Relaxed surfaces of SbTi8 (R-3)

Miller indices refer to the conventional cell with roughly a = 8.0 Å, c = 8.5 Å. A slab's termination, or an adsorbate's site, needn't be the most stable one. Unless it was free, the lattice is the bulk crystal's, which may come from another functional.

A (11-20) slab (3 Sb and 24 Ti atoms, net moment 8.2 μB), relaxed in r2SCAN with the first 9 atoms held:
27
Lattice="5.4756 0 0 -1.063 7.281 0 0 0 25.5709" pbc="T T F"
Ti 2.886 0.299 11.405
Ti 0.409 5.118 11.423
Ti 4.372 2.717 11.472
Sb 0 0 12.785
Ti 1.524 2.515 12.785
Ti 2.888 4.766 12.785
Ti 4.003 2.163 14.148
Ti 0.04 4.564 14.099
Ti 1.527 6.982 14.165
Sb -0.315 3.918 7.545
Ti 2.425 3.916 7.556
Ti 1.105 1.316 7.675
Ti 3.785 6.525 7.726
Ti 3.661 1.705 8.924
Ti 1.168 6.133 8.926
Ti 1.306 3.017 9.893
Ti 3.527 4.82 9.861
Ti 0.249 0.364 10.051
Ti 4.164 6.917 15.52
Ti 0.886 2.461 15.709
Ti 3.106 4.264 15.678
Ti 3.245 1.148 16.645
Ti 0.751 5.576 16.647
Ti 0.628 0.756 17.844
Ti 3.308 5.965 17.896
Ti 1.987 3.365 18.015
Sb 4.727 3.363 18.026

A (10-11) slab (2 Sb and 16 Ti atoms, net moment 12.2 μB), relaxed in r2SCAN with the first 6 atoms held:
18
Lattice="5.4756 0 0 -0.5315 5.4497 0 0 0 24.8368" pbc="T T F"
Ti 2.888 3.183 10.896
Ti 0.04 2.072 11.624
Ti 2.354 0.641 12.069
Sb 4.413 4.864 12.768
Ti 1.527 3.637 13.468
Ti 3.841 2.206 13.912
Sb 5.407 0.018 7.529
Ti 2.107 4.517 8.074
Ti 4.335 2.759 8.474
Ti 1.503 1.72 9.231
Ti 3.967 0.445 9.943
Ti 0.447 4.414 10.182
Ti 0.986 1.083 14.645
Ti 2.942 5.31 15.274
Ti -0.147 3.805 15.684
Ti 2.382 2.583 16.285
Ti 5.051 1.349 16.995
Ti 1.403 5.33 17.339

A (10-10) slab (5 Sb and 40 Ti atoms, net moment 26.2 μB), relaxed in r2SCAN with the first 9 atoms held:
45
Lattice="8.1107 0 0 0 8.5137 0 0 0 24.1427" pbc="T T F"
Ti 5.417 4.589 12.033
Ti 2.675 6.762 12.043
Ti 2.693 1.087 12.11
Ti 5.369 1.751 12.082
Sb 0 2.838 12.071
Ti 2.742 3.924 12.061
Ti 0 5.779 12.071
Ti 5.435 7.427 12.1
Ti 0 8.41 12.071
Sb 0.263 5.982 7.141
Ti 2.755 1.442 7.431
Ti 2.885 7.174 7.433
Ti 2.813 4.289 7.515
Ti 5.63 4.652 7.53
Ti 0.142 0.319 7.554
Ti 5.54 1.836 7.592
Ti 0.112 3.149 7.563
Ti 5.671 7.531 7.626
Ti 1.381 1.853 9.626
Ti 4.063 3.03 9.687
Ti 6.709 3.429 9.702
Ti 1.393 4.687 9.731
Ti 4.159 5.743 9.653
Ti 6.886 6.224 9.7
Ti 1.36 7.501 9.711
Sb 4.006 0.142 9.754
Ti 6.815 0.629 9.756
Ti 6.718 0.989 14.411
Ti 1.402 2.247 14.44
Ti 1.296 5.047 14.387
Sb 4.105 5.534 14.389
Ti 6.75 6.688 14.432
Ti 1.225 7.966 14.443
Ti 4.047 2.646 14.455
Ti 6.73 3.823 14.517
Ti 3.951 8.446 14.49
Ti 2.44 6.659 16.517
Ti 2.481 1.024 16.613
Ti 5.298 1.387 16.627
Ti 7.999 2.527 16.58
Ti 2.571 3.84 16.551
Ti 7.968 5.357 16.589
Ti 5.356 4.234 16.712
Ti 5.226 7.015 16.71
Sb 7.847 8.207 17.001

A (01-12) slab (3 Sb and 24 Ti atoms, net moment 19.5 μB), relaxed in r2SCAN with the first 9 atoms held:
27
Lattice="5.4756 0 0 0 8.1107 0 0 0 24.9365" pbc="T T F"
Ti 3.472 2.693 10.99
Ti 0.993 4.055 11.343
Ti 3.841 5.369 11.544
Ti 1.527 6.731 12.169
Sb 4.413 0 12.468
Ti 1.823 1.38 12.767
Ti 4.985 2.742 13.392
Ti 2.357 4.055 13.593
Ti 5.353 5.417 13.946
Ti 4.297 6.72 7.532
Ti 1.55 8.043 7.748
Ti 4.517 1.232 7.981
Ti 2.113 2.634 8.567
Sb 4.962 4.057 8.833
Ti 2.355 5.47 9.114
Ti 0.031 6.808 9.803
Ti 2.9 8.099 9.936
Ti 0.447 1.386 10.307
Ti 2.902 6.724 14.629
Ti 0.45 0.012 15
Ti 3.319 1.302 15.134
Ti 0.994 2.641 15.822
Sb 3.863 4.053 16.103
Ti 1.236 5.477 16.37
Ti 4.308 6.879 16.956
Ti 1.8 0.068 17.189
Ti 4.528 1.391 17.405

A (2-1-13) slab (5 Sb and 40 Ti atoms, net moment 42 μB), relaxed in r2SCAN with the first 9 atoms held:
45
Lattice="5.4756 0 0 -0.5315 12.6991 0 0 0 24.2751" pbc="T T F"
Ti 2.777 1.283 12.039
Ti 0.76 5.582 12.028
Ti 4.29 9.788 12
Sb 3.35 4.175 12.138
Ti 1.294 8.382 12.053
Ti 0.464 2.767 12.247
Ti 3.922 7.066 12.237
Ti 4.874 12.666 12.222
Ti 1.877 11.26 12.275
Ti 3.441 4.129 7.466
Sb 3.885 7.036 7.472
Ti 1.326 8.481 7.503
Ti 1.813 11.264 7.504
Ti 4.87 12.646 7.476
Ti 1.017 5.597 7.642
Ti 4.324 9.931 7.63
Ti 2.978 1.383 7.664
Ti 0.438 2.776 7.674
Ti 1.291 0.662 9.71
Ti 1.841 3.447 9.717
Ti 4.847 4.873 9.659
Ti 2.759 9.031 9.713
Ti 4.433 2.127 9.903
Ti 2.369 6.305 9.937
Ti -0.063 7.761 9.891
Ti 0.426 10.54 9.875
Sb 3.34 11.94 9.867
Ti 4.33 2.044 14.338
Ti 1.286 0.588 14.384
Ti 2.266 6.222 14.373
Sb 2.827 9.108 14.408
Ti 0.266 10.509 14.4
Ti 1.852 3.476 14.616
Ti 4.858 4.902 14.558
Ti -0.067 7.687 14.565
Ti 3.408 12.017 14.562
Ti 0.206 2.752 16.633
Ti 0.786 5.573 16.601
Ti 3.721 6.966 16.611
Ti 1.843 11.117 16.645
Sb 2.814 1.313 16.804
Ti 3.258 4.22 16.809
Ti 1.297 8.402 16.799
Ti 4.354 9.784 16.771
Ti 4.842 12.567 16.772

A (22-43) slab (7 Sb and 56 Ti atoms, net moment 40.6 μB), relaxed in r2SCAN with the first 27 atoms held:
63
Lattice="7.3582 0 0 2.888 13.318 0 0 0 24.8084" pbc="T T F"
Ti 1.265 2.924 10.65
Ti 7.102 7.334 10.704
Ti 5.655 11.736 10.664
Ti 10.074 13.26 10.694
Ti 4.45 1.483 10.805
Sb 5.776 4.408 10.754
Ti 4.366 8.875 10.815
Ti 8.785 10.399 10.845
Ti 2.929 5.893 10.859
Ti 1.976 8.032 12.314
Ti 6.395 9.556 12.344
Ti 7.833 12.538 12.299
Sb 2.097 0.704 12.404
Ti 3.423 3.63 12.354
Ti 6.608 2.188 12.509
Ti 8.045 5.17 12.464
Ti 5.106 6.694 12.494
Ti 3.659 11.096 12.455
Ti 4.154 8.833 13.949
Ti 5.655 4.327 13.964
Ti 2.716 5.851 13.994
Ti 9.99 13.243 14.004
Ti 4.366 1.465 14.114
Ti 1.427 2.989 14.144
Ti 7.338 7.391 14.104
Sb 8.664 10.317 14.054
Ti 5.817 11.801 14.159
Ti 4.219 1.505 7.48
Ti 2.906 5.715 7.457
Ti 7.077 7.248 7.527
Ti 8.349 10.395 7.468
Sb 5.759 11.837 7.521
Ti 0.123 0.008 7.616
Ti 1.333 2.987 7.558
Ti 5.759 4.394 7.596
Ti 4.613 8.994 7.556
Ti 6.425 2.063 8.998
Ti 4.93 6.65 9.042
Ti 3.379 11.029 9.044
Ti 3.516 3.658 9.072
Ti 8.095 5.196 9.123
Sb 2.117 8.122 9.076
Ti 2.208 0.801 9.183
Ti 6.587 9.532 9.245
Ti 8.064 12.597 9.153
Ti 1.986 0.606 15.625
Ti 7.853 5.193 15.563
Ti 6.376 2.129 15.656
Sb 4.965 6.604 15.733
Ti 6.345 9.529 15.685
Ti 3.566 11.068 15.737
Ti 3.703 3.696 15.764
Ti 2.152 8.075 15.767
Ti 8.016 12.663 15.81
Ti 4.071 1.399 17.193
Ti 8.681 10.332 17.212
Sb 1.323 2.889 17.287
Ti 6.091 4.331 17.34
Ti 2.469 5.731 17.252
Ti 7.364 7.477 17.282
Ti 5.749 11.739 17.251
Ti 10.221 13.221 17.328
Ti 4.176 9.011 17.352
